Relaxed structures from a DFT study of these cases:
- bis(diethylamino)silane adsorbed on a full inhibitor layer of aniline (bound by aniline → C6H6N* + ½ H2; 2.6 per nm²) on bare Mo(110)
- the reaction [C6H5N]H* + SiH2(NEt2)2 → [C6H5N]SiH2(NEt2)* + HNEt2 (SiH2(NEt2)2 = bis(diethylamino)silane) at a full inhibitor layer of aniline (bound by aniline → C6H6N* + ½ H2; 2.6 per nm²) on bare Mo(110)
- the reaction SiH2(NEt2)2 → SiH(NEt2)2* + H* (SiH2(NEt2)2 = bis(diethylamino)silane) at a full inhibitor layer of aniline (bound by aniline → C6H6N* + ½ H2; 2.6 per nm²) on bare Mo(110)
- the reaction SiH2(NEt2)2 → C8H21N2Si* + H* (by C-H scission; SiH2(NEt2)2 = bis(diethylamino)silane) at a full inhibitor layer of aniline (bound by aniline → C6H6N* + ½ H2; 2.6 per nm²) on bare Mo(110)
- bis(diethylamino)silane adsorbed on a full inhibitor layer of aniline (bound by aniline → C6H6N* + ½ H2; 2.6 per nm²), less one molecule per cell, on bare Mo(110)
- the reaction SiH2(NEt2)2 → SiH(NEt2)2* + H* (SiH2(NEt2)2 = bis(diethylamino)silane) at a full inhibitor layer of aniline (bound by aniline → C6H6N* + ½ H2; 2.6 per nm²), less one molecule per cell, on bare Mo(110)

They can include metastable forms and reference structures, such as a clean host or a free molecule. Learned potentials proposed many of the starting structures, and made any amorphous part.

A slab (C32H46Mo88N6Si), relaxed in r2SCAN+rVV10 with the first 44 atoms held:
173
Lattice="12.9631 0 0 -6.1003 11.8623 0 0 0 30" pbc="T T F"
Mo 6.482 0 6
Mo 9.15 0.539 6
Mo 11.819 1.078 6
Mo 1.525 1.618 6
Mo 4.194 2.157 6
Mo 6.863 2.696 6
Mo 9.532 3.235 6
Mo -0.762 3.774 6
Mo 1.906 4.314 6
Mo 4.575 4.853 6
Mo 7.244 5.392 6
Mo -3.05 5.931 6
Mo -0.381 6.47 6
Mo 2.288 7.01 6
Mo 4.957 7.549 6
Mo 7.625 8.088 6
Mo -2.669 8.627 6
Mo 0 9.166 6
Mo 2.669 9.706 6
Mo 5.338 10.245 6
Mo -4.957 10.784 6
Mo -2.288 11.323 6
Mo 0 0 8.223
Mo 2.669 0.539 8.223
Mo 5.338 1.078 8.223
Mo 8.007 1.618 8.223
Mo 10.676 2.157 8.223
Mo 0.381 2.696 8.223
Mo 3.05 3.235 8.223
Mo 5.719 3.774 8.223
Mo 8.388 4.314 8.223
Mo -1.906 4.853 8.223
Mo 0.763 5.392 8.223
Mo 3.431 5.931 8.223
Mo 6.1 6.47 8.223
Mo 8.769 7.01 8.223
Mo -1.525 7.549 8.223
Mo 1.144 8.088 8.223
Mo 3.813 8.627 8.223
Mo 6.482 9.166 8.223
Mo -3.813 9.706 8.223
Mo -1.144 10.245 8.223
Mo 1.525 10.784 8.223
Mo 4.194 11.323 8.223
Mo 11.822 1.066 10.439
Mo 1.516 1.598 10.38
Mo 6.866 2.682 10.438
Mo 9.538 3.234 10.438
Mo 4.588 4.856 10.429
Mo 2.288 6.995 10.439
Mo 4.948 7.529 10.377
Mo -2.666 8.612 10.441
Mo 0.004 9.163 10.439
Mo -4.945 10.786 10.43
Mo 6.474 0.043 10.462
Mo 9.174 0.54 10.514
Mo 4.186 2.155 10.477
Mo -0.79 3.8 10.459
Mo 1.916 4.309 10.473
Mo 7.233 5.409 10.456
Mo -3.057 5.975 10.465
Mo -0.359 6.469 10.517
Mo 7.618 8.087 10.477
Mo 2.64 9.731 10.455
Mo 5.348 10.241 10.472
Mo -2.3 11.338 10.456
Mo 0.499 2.657 12.547
Mo 8.461 4.295 12.534
Mo 3.925 8.588 12.535
Mo -1.07 10.226 12.533
Mo 2.709 0.546 12.609
Mo 3.032 3.253 12.574
Mo 5.643 3.766 12.63
Mo -1.856 4.831 12.607
Mo 3.438 5.92 12.639
Mo 6.142 6.479 12.609
Mo 6.46 9.185 12.575
Mo -3.892 9.695 12.634
Mo 1.577 10.76 12.601
Mo -6.095 11.852 12.642
Mo 7.986 1.696 12.733
Mo 10.756 2.139 12.709
Mo -1.547 7.628 12.746
Mo 1.223 8.066 12.713
Mo 5.332 1.029 12.787
Mo 0.709 5.444 12.76
Mo 8.762 6.961 12.797
Mo 4.138 11.376 12.755
N 7.357 5.888 14.344
N -2.171 11.816 14.34
N -0.699 4.612 14.397
N 2.734 10.547 14.39
C 7.081 4.467 14.485
C -2.452 10.396 14.482
C -0.633 3.185 14.568
C 2.803 9.123 14.568
C 0.786 1.149 14.719
C 0.686 2.605 14.715
C 8.171 3.521 14.691
C 4.222 7.084 14.699
C 4.125 8.541 14.694
C -1.363 9.448 14.687
C 11.286 0.937 14.787
C 6.565 1.629 14.817
C 5.476 2.6 14.801
C 5.746 4.015 14.797
C 1.757 6.875 14.806
C -2.969 7.56 14.847
C -4.056 8.532 14.815
C -3.785 9.946 14.802
C 12.599 0.311 14.862
C 7.923 2.114 14.923
C 11.153 2.382 14.85
C 3.071 6.248 14.86
C -1.612 8.046 14.942
C 1.629 8.32 14.857
H 5.174 6.695 15.049
H -0.437 9.878 15.049
H 1.739 0.759 15.064
H 9.096 3.95 15.058
H 10.479 0.367 15.238
H 4.522 2.317 15.238
H 1.461 3.196 15.2
H 5.039 4.693 15.25
H 7.951 8.253 15.249
H 4.906 9.13 15.173
H 2.478 11.056 15.236
H 3.967 0.413 15.255
H 6.377 0.664 15.275
H -0.916 5.126 15.251
H 0.957 6.311 15.278
H 7.38 6.35 15.257
H -3.164 6.602 15.319
H -4.49 10.625 15.257
H 10.353 2.817 15.433
H 3.161 5.321 15.419
H 0.828 8.764 15.43
H 6.582 11.242 15.415
H 8.621 1.557 15.54
H -0.908 7.503 15.564
H 4.192 10.514 16.861
H 0.656 11.029 16.913
H 9.456 0.127 17.332
H 3.037 7.819 17.302
H 5.915 1.25 17.395
H 6.275 3.637 17.636
H 4.674 8.38 17.637
H 7.856 2.85 17.663
C 3.818 11.077 17.729
H 11.783 0.246 18.03
C 3.745 8.041 18.102
C 6.916 2.962 18.208
Si 1.158 10.875 18.314
C 6.231 1.611 18.376
N 2.774 10.327 18.416
H 3.966 7.118 18.641
C 4.995 11.484 18.605
N 7.087 0.59 18.965
H 5.311 1.743 18.964
H 0.371 9.8 18.989
H 5.554 10.616 18.961
C 3.174 9.082 19.057
H 7.129 3.435 19.169
H 10.755 0.188 19.474
H 2.29 8.671 19.55
H 3.902 9.286 19.853
C 7.603 0.873 20.3
H 8.256 1.756 20.27
H 8.247 0.035 20.587
H 5.916 1.956 21.151
H 5.859 0.207 21.397
C 6.523 1.072 21.357
H 6.975 1.207 22.342

A slab (C32H46Mo88N6Si), relaxed in r2SCAN+rVV10 with the first 44 atoms held:
173
Lattice="12.9631 0 0 -6.1003 11.8623 0 0 0 30" pbc="T T F"
Mo 6.482 0 6
Mo 9.15 0.539 6
Mo 11.819 1.078 6
Mo 1.525 1.618 6
Mo 4.194 2.157 6
Mo 6.863 2.696 6
Mo 9.532 3.235 6
Mo -0.762 3.774 6
Mo 1.906 4.314 6
Mo 4.575 4.853 6
Mo 7.244 5.392 6
Mo -3.05 5.931 6
Mo -0.381 6.47 6
Mo 2.288 7.01 6
Mo 4.957 7.549 6
Mo 7.625 8.088 6
Mo -2.669 8.627 6
Mo 0 9.166 6
Mo 2.669 9.706 6
Mo 5.338 10.245 6
Mo -4.957 10.784 6
Mo -2.288 11.323 6
Mo 0 0 8.223
Mo 2.669 0.539 8.223
Mo 5.338 1.078 8.223
Mo 8.007 1.618 8.223
Mo 10.676 2.157 8.223
Mo 0.381 2.696 8.223
Mo 3.05 3.235 8.223
Mo 5.719 3.774 8.223
Mo 8.388 4.314 8.223
Mo -1.906 4.853 8.223
Mo 0.763 5.392 8.223
Mo 3.431 5.931 8.223
Mo 6.1 6.47 8.223
Mo 8.769 7.01 8.223
Mo -1.525 7.549 8.223
Mo 1.144 8.088 8.223
Mo 3.813 8.627 8.223
Mo 6.482 9.166 8.223
Mo -3.813 9.706 8.223
Mo -1.144 10.245 8.223
Mo 1.525 10.784 8.223
Mo 4.194 11.323 8.223
Mo 11.822 1.065 10.438
Mo 1.515 1.599 10.378
Mo 6.866 2.682 10.438
Mo 9.537 3.234 10.439
Mo 4.588 4.856 10.43
Mo 2.289 6.995 10.44
Mo 4.947 7.529 10.377
Mo -2.665 8.611 10.44
Mo 0.004 9.163 10.439
Mo -4.944 10.787 10.431
Mo 6.473 0.042 10.461
Mo 9.173 0.539 10.514
Mo 4.186 2.156 10.474
Mo -0.791 3.799 10.459
Mo 1.915 4.308 10.474
Mo 7.234 5.408 10.457
Mo -3.057 5.974 10.463
Mo -0.359 6.47 10.517
Mo 7.618 8.087 10.476
Mo 2.64 9.73 10.456
Mo 5.347 10.241 10.472
Mo -2.3 11.337 10.456
Mo 0.498 2.656 12.548
Mo 8.463 4.293 12.536
Mo 3.929 8.586 12.542
Mo -1.071 10.225 12.538
Mo 2.708 0.55 12.607
Mo 3.029 3.251 12.574
Mo 5.64 3.766 12.63
Mo -1.856 4.832 12.607
Mo 3.437 5.922 12.642
Mo 6.142 6.481 12.609
Mo 6.46 9.183 12.575
Mo -3.892 9.693 12.633
Mo 1.575 10.76 12.598
Mo -6.094 11.852 12.643
Mo 7.982 1.696 12.737
Mo 10.755 2.135 12.711
Mo -1.548 7.625 12.743
Mo 1.223 8.065 12.711
Mo 5.332 1.029 12.779
Mo 0.708 5.444 12.76
Mo 8.763 6.961 12.795
Mo 4.14 11.376 12.753
N 7.359 5.882 14.341
N -2.17 11.81 14.327
N -0.703 4.606 14.397
N 2.742 10.543 14.378
C 7.076 4.461 14.482
C -2.453 10.392 14.481
C -0.639 3.179 14.565
C 2.799 9.119 14.563
C 0.781 1.145 14.731
C 0.682 2.6 14.717
C 8.161 3.51 14.693
C 4.216 7.083 14.72
C 4.12 8.538 14.709
C -1.365 9.447 14.699
C 11.279 0.931 14.788
C 6.544 1.627 14.822
C 5.462 2.603 14.797
C 5.74 4.016 14.796
C 1.751 6.873 14.798
C -2.971 7.558 14.846
C -4.058 8.529 14.811
C -3.789 9.944 14.796
C 12.595 0.307 14.868
C 7.904 2.106 14.93
C 11.147 2.376 14.85
C 3.067 6.247 14.865
C -1.614 8.044 14.942
C 1.623 8.318 14.853
H 1.733 0.755 15.076
H 9.091 3.934 15.053
H 5.168 6.691 15.065
H -0.438 9.878 15.058
H 4.002 0.409 15.236
H 10.475 0.363 15.25
H 4.503 2.323 15.225
H 1.455 3.194 15.202
H 7.948 8.249 15.243
H 4.894 9.13 15.194
H 2.477 11.061 15.215
H 6.346 0.669 15.29
H 5.036 4.696 15.252
H -0.916 5.119 15.253
H 0.951 6.308 15.268
H 7.392 6.344 15.253
H -3.165 6.598 15.315
H -4.494 10.622 15.252
H 10.352 2.811 15.44
H 3.153 5.314 15.415
H 0.824 8.758 15.432
H 6.579 11.235 15.413
H 8.604 1.542 15.538
H -0.908 7.493 15.554
H 1.079 11.008 16.624
H -2.744 11.28 17.135
H 3.359 11.009 17.174
H 3.239 1.177 17.351
H 6.826 1.851 17.531
H 11.08 0.939 17.773
H 9.428 1.573 17.791
H 5.176 2.336 17.819
C 3.217 0.214 17.87
Si 0.672 11.01 18.057
C 3.461 11.316 18.219
H 2.221 0.101 18.306
C 10.113 0.875 18.28
C 6.014 1.784 18.262
N 5.644 0.38 18.426
H -0.065 9.756 18.384
H 4.186 10.62 18.659
C 4.302 0.138 18.938
N 2.169 11.167 18.874
H 10.249 1.207 19.311
H 6.676 3.509 19.392
H -1.823 11.009 19.399
C 6.452 2.452 19.56
H 4.085 0.856 19.738
H 7.349 1.968 19.95
H 5.674 2.393 20.323
C 2.199 11.087 20.329
H 1.961 8.944 20.498
H 3.645 9.473 20.518
H 8.952 0.008 20.733
H 1.195 11.317 20.704
C 2.637 9.724 20.853
H 2.637 9.711 21.945

A slab (C32H46Mo88N6Si), relaxed in r2SCAN+rVV10 with the first 44 atoms held:
173
Lattice="12.9631 0 0 -6.1003 11.8623 0 0 0 30" pbc="T T F"
Mo 6.482 0 6
Mo 9.15 0.539 6
Mo 11.819 1.078 6
Mo 1.525 1.618 6
Mo 4.194 2.157 6
Mo 6.863 2.696 6
Mo 9.532 3.235 6
Mo -0.762 3.774 6
Mo 1.906 4.314 6
Mo 4.575 4.853 6
Mo 7.244 5.392 6
Mo -3.05 5.931 6
Mo -0.381 6.47 6
Mo 2.288 7.01 6
Mo 4.957 7.549 6
Mo 7.625 8.088 6
Mo -2.669 8.627 6
Mo 0 9.166 6
Mo 2.669 9.706 6
Mo 5.338 10.245 6
Mo -4.957 10.784 6
Mo -2.288 11.323 6
Mo 0 0 8.223
Mo 2.669 0.539 8.223
Mo 5.338 1.078 8.223
Mo 8.007 1.618 8.223
Mo 10.676 2.157 8.223
Mo 0.381 2.696 8.223
Mo 3.05 3.235 8.223
Mo 5.719 3.774 8.223
Mo 8.388 4.314 8.223
Mo -1.906 4.853 8.223
Mo 0.763 5.392 8.223
Mo 3.431 5.931 8.223
Mo 6.1 6.47 8.223
Mo 8.769 7.01 8.223
Mo -1.525 7.549 8.223
Mo 1.144 8.088 8.223
Mo 3.813 8.627 8.223
Mo 6.482 9.166 8.223
Mo -3.813 9.706 8.223
Mo -1.144 10.245 8.223
Mo 1.525 10.784 8.223
Mo 4.194 11.323 8.223
Mo 11.819 1.06 10.441
Mo 1.516 1.598 10.379
Mo 6.867 2.68 10.443
Mo 9.532 3.229 10.447
Mo 4.599 4.863 10.44
Mo 2.293 6.988 10.437
Mo 4.944 7.539 10.389
Mo -2.663 8.611 10.428
Mo 0.004 9.16 10.436
Mo -4.943 10.792 10.415
Mo 6.474 0.041 10.457
Mo 9.168 0.539 10.52
Mo 4.188 2.156 10.476
Mo -0.792 3.797 10.457
Mo 1.919 4.308 10.472
Mo 7.233 5.4 10.461
Mo -3.057 5.968 10.46
Mo -0.358 6.464 10.516
Mo 7.61 8.085 10.479
Mo 2.644 9.724 10.459
Mo 5.337 10.26 10.456
Mo -2.297 11.343 10.452
Mo 0.498 2.651 12.543
Mo -1.073 10.226 12.53
Mo 2.702 0.546 12.601
Mo 3.028 3.255 12.573
Mo 5.641 3.756 12.635
Mo 8.441 4.302 12.559
Mo -1.853 4.824 12.602
Mo 3.449 5.926 12.636
Mo 3.886 8.595 12.553
Mo 6.506 9.18 12.551
Mo -3.873 9.694 12.618
Mo 1.562 10.763 12.598
Mo 6.862 11.832 12.646
Mo 7.979 1.681 12.743
Mo 10.758 2.133 12.709
Mo 6.142 6.495 12.699
Mo 8.819 6.946 12.749
Mo -1.541 7.624 12.736
Mo 1.211 8.059 12.704
Mo 5.322 1.021 12.8
Mo 0.711 5.435 12.762
Mo 4.125 11.35 12.753
H 6.281 7.919 13.868
N 7.402 5.774 14.324
N -2.195 11.816 14.34
N -0.706 4.588 14.393
N 2.678 10.52 14.401
C 7.092 4.374 14.509
C -2.466 10.396 14.476
C -0.638 3.162 14.559
C 2.708 9.093 14.593
C 0.792 1.136 14.737
C 0.685 2.588 14.714
C 8.171 3.423 14.709
C -1.371 9.458 14.687
C 11.293 0.91 14.763
C 11.15 2.354 14.844
C 5.464 2.545 14.821
C 5.746 3.958 14.806
C 1.643 6.855 14.8
C 4.103 7.039 14.786
C -2.949 7.546 14.821
C 1.525 8.301 14.85
C -4.042 8.508 14.781
C 3.991 8.486 14.776
C -3.794 9.924 14.788
C 12.61 0.294 14.862
C 6.541 1.563 14.851
C 7.909 2.025 14.944
C 2.948 6.212 14.874
C -1.6 8.051 14.932
H -0.449 9.905 15.044
H 1.744 0.748 15.084
H 9.105 3.846 15.055
H 4.814 9.105 15.111
H 10.483 0.333 15.202
H 1.455 3.187 15.198
H 7.545 6.255 15.213
H 5.039 6.642 15.163
H 7.953 8.211 15.166
H -4.517 10.589 15.235
H 2.439 11.047 15.24
H 3.928 0.415 15.253
H 6.334 0.601 15.309
H 4.504 2.275 15.252
H 5.049 4.646 15.259
H -0.92 5.099 15.25
H 0.832 6.306 15.269
H -3.134 6.585 15.292
H 3.02 5.264 15.399
H 0.717 8.741 15.41
H 6.59 11.214 15.396
H 8.615 1.458 15.542
H 10.363 2.775 15.455
H -0.899 7.509 15.556
H 6.192 8.407 16.683
H 4.035 10.971 16.761
H 7.015 6.926 17.12
H 1.35 10.124 17.084
H 1.939 11.771 17.388
H 6.183 4.932 17.497
C 6.561 7.836 17.542
H 5.456 10.254 17.478
H -4.498 8.865 17.604
C 4.514 10.749 17.725
H 11.596 0.791 17.836
H 4.475 4.896 17.938
C 1.514 10.88 17.856
Si 3.83 8.098 18.215
C 5.489 4.965 18.339
C 7.635 8.632 18.276
H 0.544 11.164 18.27
C 10.921 0.189 18.448
N 5.438 7.47 18.391
N 3.709 9.815 18.5
H 10.021 0.781 18.624
H 7.226 9.566 18.665
H 5.678 4.084 18.956
C 2.418 10.326 18.953
H 8.033 8.066 19.121
C 5.646 6.242 19.158
H 3.069 7.482 19.351
H 5.297 11.858 19.412
H 1.904 9.51 19.468
H 6.65 6.278 19.601
H 2.592 11.101 19.71
H 4.944 6.233 19.994

A slab (C32H46Mo88N6Si), relaxed in r2SCAN+rVV10 with the first 44 atoms held:
173
Lattice="12.9631 0 0 -6.1003 11.8623 0 0 0 30" pbc="T T F"
Mo 6.482 0 6
Mo 9.15 0.539 6
Mo 11.819 1.078 6
Mo 1.525 1.618 6
Mo 4.194 2.157 6
Mo 6.863 2.696 6
Mo 9.532 3.235 6
Mo -0.762 3.774 6
Mo 1.906 4.314 6
Mo 4.575 4.853 6
Mo 7.244 5.392 6
Mo -3.05 5.931 6
Mo -0.381 6.47 6
Mo 2.288 7.01 6
Mo 4.957 7.549 6
Mo 7.625 8.088 6
Mo -2.669 8.627 6
Mo 0 9.166 6
Mo 2.669 9.706 6
Mo 5.338 10.245 6
Mo -4.957 10.784 6
Mo -2.288 11.323 6
Mo 0 0 8.223
Mo 2.669 0.539 8.223
Mo 5.338 1.078 8.223
Mo 8.007 1.618 8.223
Mo 10.676 2.157 8.223
Mo 0.381 2.696 8.223
Mo 3.05 3.235 8.223
Mo 5.719 3.774 8.223
Mo 8.388 4.314 8.223
Mo -1.906 4.853 8.223
Mo 0.763 5.392 8.223
Mo 3.431 5.931 8.223
Mo 6.1 6.47 8.223
Mo 8.769 7.01 8.223
Mo -1.525 7.549 8.223
Mo 1.144 8.088 8.223
Mo 3.813 8.627 8.223
Mo 6.482 9.166 8.223
Mo -3.813 9.706 8.223
Mo -1.144 10.245 8.223
Mo 1.525 10.784 8.223
Mo 4.194 11.323 8.223
Mo 11.82 1.056 10.44
Mo 1.514 1.594 10.378
Mo 9.54 3.214 10.424
Mo 4.592 4.862 10.428
Mo 2.289 6.991 10.436
Mo 4.951 7.536 10.389
Mo -2.66 8.618 10.427
Mo 0.009 9.164 10.435
Mo -4.941 10.789 10.422
Mo 6.474 0.039 10.462
Mo 9.167 0.537 10.515
Mo 4.181 2.148 10.469
Mo 6.869 2.684 10.459
Mo -0.795 3.796 10.453
Mo 1.912 4.31 10.464
Mo 7.238 5.397 10.473
Mo 9.897 5.958 10.477
Mo -0.361 6.467 10.515
Mo 7.616 8.089 10.49
Mo 2.645 9.728 10.454
Mo 5.336 10.26 10.456
Mo -2.294 11.342 10.454
Mo 0.494 2.652 12.535
Mo 3.894 8.589 12.543
Mo -1.068 10.234 12.535
Mo 2.709 0.545 12.606
Mo 3.022 3.258 12.568
Mo 5.577 3.728 12.604
Mo 8.421 4.334 12.612
Mo -1.862 4.815 12.601
Mo 3.434 5.93 12.624
Mo 6.514 9.168 12.567
Mo -3.856 9.708 12.638
Mo 1.569 10.766 12.607
Mo 6.86 11.835 12.644
Mo 7.976 1.68 12.738
Mo 10.744 2.137 12.708
Mo 6.138 6.48 12.69
Mo -1.528 7.632 12.726
Mo 1.218 8.068 12.704
Mo 5.328 1.03 12.818
Mo 0.704 5.439 12.763
Mo 8.868 6.99 12.782
Mo 4.137 11.354 12.75
H 6.366 7.909 13.883
N 7.58 5.71 14.04
N -0.7 4.595 14.391
N 2.698 10.542 14.409
N -2.184 11.856 14.36
C -2.439 10.431 14.497
C -0.62 3.169 14.56
C 7.235 4.477 14.593
C 2.738 9.115 14.589
C 0.818 1.15 14.712
C 0.707 2.603 14.704
C 4.133 7.07 14.737
C 4.033 8.518 14.728
C -1.333 9.512 14.71
C 11.322 0.909 14.787
C 11.176 2.352 14.849
C 5.539 2.66 14.825
C 8.257 3.494 14.783
C 5.847 4.072 14.762
C 1.676 6.871 14.799
C -2.88 7.577 14.822
C -3.992 8.517 14.807
C -3.765 9.938 14.809
C 12.641 0.304 14.852
C 6.594 1.657 14.854
C 2.988 6.235 14.861
C -1.541 8.099 14.932
C 1.561 8.319 14.854
H 1.774 0.763 15.048
C 7.974 2.09 14.956
H 9.234 3.886 15.027
H 5.087 6.683 15.081
H 4.844 9.113 15.129
H -0.413 9.969 15.056
H 10.526 0.327 15.247
H 1.477 3.201 15.188
H 5.162 4.762 15.231
H -0.92 5.105 15.247
H 8.022 8.17 15.2
H 3.91 0.465 15.269
H 6.364 0.704 15.32
H 4.586 2.409 15.281
H 0.871 6.317 15.273
H -3.054 6.611 15.282
H -4.49 10.593 15.269
H 2.484 11.062 15.26
H 3.078 5.291 15.39
H 0.76 8.767 15.418
H 6.637 11.214 15.358
H 8.66 1.487 15.54
H 10.398 2.766 15.474
H -0.833 7.555 15.545
H 8.385 6.014 16.698
H 7.032 9.214 16.89
H 6.024 6.432 16.976
H 5.552 10.169 16.969
H 9.065 3.757 17.547
C 6.343 9.712 17.584
H -5.446 11.529 17.604
C 8.657 5.881 17.752
H 9.725 6.123 17.836
H 7.38 4.14 17.894
C 8.412 4.42 18.123
Si 6.229 7.055 18.318
C 7.097 10.816 18.318
N 5.755 8.696 18.44
N 7.915 6.851 18.549
H 4.199 10.031 18.797
H -5.052 10.399 18.914
H 6.433 11.372 18.983
H 8.584 4.238 19.184
H 3.819 8.368 19.19
C 4.612 9.12 19.247
H 5.343 6.377 19.311
H -3.44 7.944 19.315
C 8.617 7.438 19.68
H 7.972 8.22 20.094
H 9.728 5.726 20.439
C 4.953 9.368 20.712
C 9.007 6.466 20.791
H 5.718 10.138 20.817
H 8.131 5.935 21.17
H 5.335 8.451 21.167
H 4.068 9.68 21.271
H -3.494 7.007 21.621

A slab (C32H46Mo88N6Si, net moment 1 μB), relaxed in r2SCAN+rVV10 with the first 44 atoms held:
173
Lattice="12.9631 0 0 -6.1003 11.8623 0 0 0 30" pbc="T T F"
Mo 6.482 0 6
Mo 9.15 0.539 6
Mo 11.819 1.078 6
Mo 1.525 1.618 6
Mo 4.194 2.157 6
Mo 6.863 2.696 6
Mo 9.532 3.235 6
Mo -0.762 3.774 6
Mo 1.906 4.314 6
Mo 4.575 4.853 6
Mo 7.244 5.392 6
Mo -3.05 5.931 6
Mo -0.381 6.47 6
Mo 2.288 7.01 6
Mo 4.957 7.549 6
Mo 7.625 8.088 6
Mo -2.669 8.627 6
Mo 0 9.166 6
Mo 2.669 9.706 6
Mo 5.338 10.245 6
Mo -4.957 10.784 6
Mo -2.288 11.323 6
Mo 0 0 8.223
Mo 2.669 0.539 8.223
Mo 5.338 1.078 8.223
Mo 8.007 1.618 8.223
Mo 10.676 2.157 8.223
Mo 0.381 2.696 8.223
Mo 3.05 3.235 8.223
Mo 5.719 3.774 8.223
Mo 8.388 4.314 8.223
Mo -1.906 4.853 8.223
Mo 0.763 5.392 8.223
Mo 3.431 5.931 8.223
Mo 6.1 6.47 8.223
Mo 8.769 7.01 8.223
Mo -1.525 7.549 8.223
Mo 1.144 8.088 8.223
Mo 3.813 8.627 8.223
Mo 6.482 9.166 8.223
Mo -3.813 9.706 8.223
Mo -1.144 10.245 8.223
Mo 1.525 10.784 8.223
Mo 4.194 11.323 8.223
Mo 11.819 1.061 10.441
Mo 1.515 1.598 10.378
Mo 6.866 2.68 10.443
Mo 9.532 3.23 10.447
Mo 4.599 4.862 10.441
Mo 2.293 6.988 10.438
Mo 4.946 7.538 10.387
Mo -2.663 8.611 10.428
Mo 0.004 9.161 10.436
Mo -4.943 10.792 10.416
Mo 6.474 0.041 10.458
Mo 9.168 0.54 10.52
Mo 4.187 2.156 10.476
Mo -0.791 3.798 10.457
Mo 1.92 4.309 10.472
Mo 7.232 5.401 10.461
Mo -3.057 5.968 10.46
Mo -0.358 6.464 10.516
Mo 7.61 8.085 10.479
Mo 2.643 9.725 10.456
Mo 5.337 10.261 10.455
Mo -2.297 11.343 10.452
Mo 0.498 2.652 12.543
Mo 3.886 8.596 12.545
Mo -1.072 10.226 12.53
Mo 2.702 0.545 12.602
Mo 3.027 3.254 12.574
Mo 5.64 3.754 12.635
Mo 8.441 4.3 12.558
Mo -1.854 4.824 12.603
Mo 3.448 5.925 12.638
Mo 6.506 9.182 12.552
Mo -3.874 9.692 12.619
Mo 1.564 10.762 12.599
Mo 6.863 11.832 12.646
Mo 7.978 1.682 12.743
Mo 10.758 2.133 12.71
Mo 6.142 6.495 12.698
Mo -1.541 7.625 12.736
Mo 1.211 8.058 12.702
Mo 5.321 1.021 12.8
Mo 0.71 5.436 12.763
Mo 8.819 6.944 12.752
Mo 4.126 11.351 12.755
H 6.289 7.917 13.866
N 7.402 5.776 14.325
N -2.194 11.815 14.339
N -0.707 4.587 14.393
N 2.68 10.522 14.402
C 7.092 4.376 14.509
C -2.465 10.394 14.476
C -0.639 3.161 14.559
C 2.712 9.096 14.592
C 0.791 1.134 14.739
C 0.685 2.587 14.714
C 8.17 3.424 14.707
C 4.001 8.492 14.746
C -1.37 9.457 14.688
C 11.292 0.908 14.766
C 11.15 2.353 14.846
C 5.464 2.547 14.822
C 5.747 3.959 14.807
C 1.648 6.856 14.797
C 4.108 7.044 14.787
C -2.948 7.546 14.823
C 1.532 8.302 14.849
C -4.041 8.507 14.786
C -3.793 9.923 14.789
C 12.609 0.292 14.863
C 6.541 1.565 14.852
C 7.908 2.026 14.945
C 2.955 6.217 14.879
C -1.599 8.05 14.932
H -0.449 9.905 15.044
H 1.743 0.747 15.087
H 9.106 3.846 15.053
H 4.812 9.108 15.115
H 10.485 0.332 15.211
H 1.454 3.186 15.198
H 7.531 6.259 15.216
H 5.044 6.651 15.169
H 7.955 8.211 15.174
H -4.515 10.589 15.236
H 2.442 11.047 15.243
H 3.933 0.413 15.252
H 6.334 0.603 15.311
H 4.505 2.277 15.255
H 5.051 4.647 15.264
H -0.919 5.098 15.251
H 0.838 6.306 15.266
H -3.134 6.585 15.292
H 3.027 5.272 15.408
H 0.722 8.743 15.406
H 6.589 11.212 15.396
H 8.614 1.46 15.543
H 10.364 2.774 15.457
H -0.897 7.507 15.554
H 6.158 8.367 16.712
H 4.027 10.933 16.785
H 6.984 6.887 17.143
H 1.352 10.088 17.114
H 1.937 11.739 17.407
H 5.446 10.205 17.495
H 6.169 4.891 17.557
C 6.535 7.797 17.569
H -4.518 8.823 17.61
C 4.51 10.707 17.747
H 11.611 0.744 17.846
C 1.512 10.85 17.881
H 4.464 4.859 18.012
Si 3.814 8.063 18.289
C 7.618 8.595 18.288
H 0.541 11.136 18.29
C 5.482 4.931 18.404
N 5.422 7.433 18.433
C 10.935 0.148 18.463
N 3.703 9.785 18.535
H 10.041 0.748 18.644
H 7.214 9.532 18.675
H 5.675 4.054 19.026
C 2.417 10.31 18.986
H 8.021 8.034 19.133
C 5.647 6.216 19.211
H 3.072 7.46 19.442
H 5.315 11.815 19.424
H 1.898 9.504 19.512
H 6.656 6.256 19.642
H 2.591 11.095 19.731
H 4.954 6.21 20.055
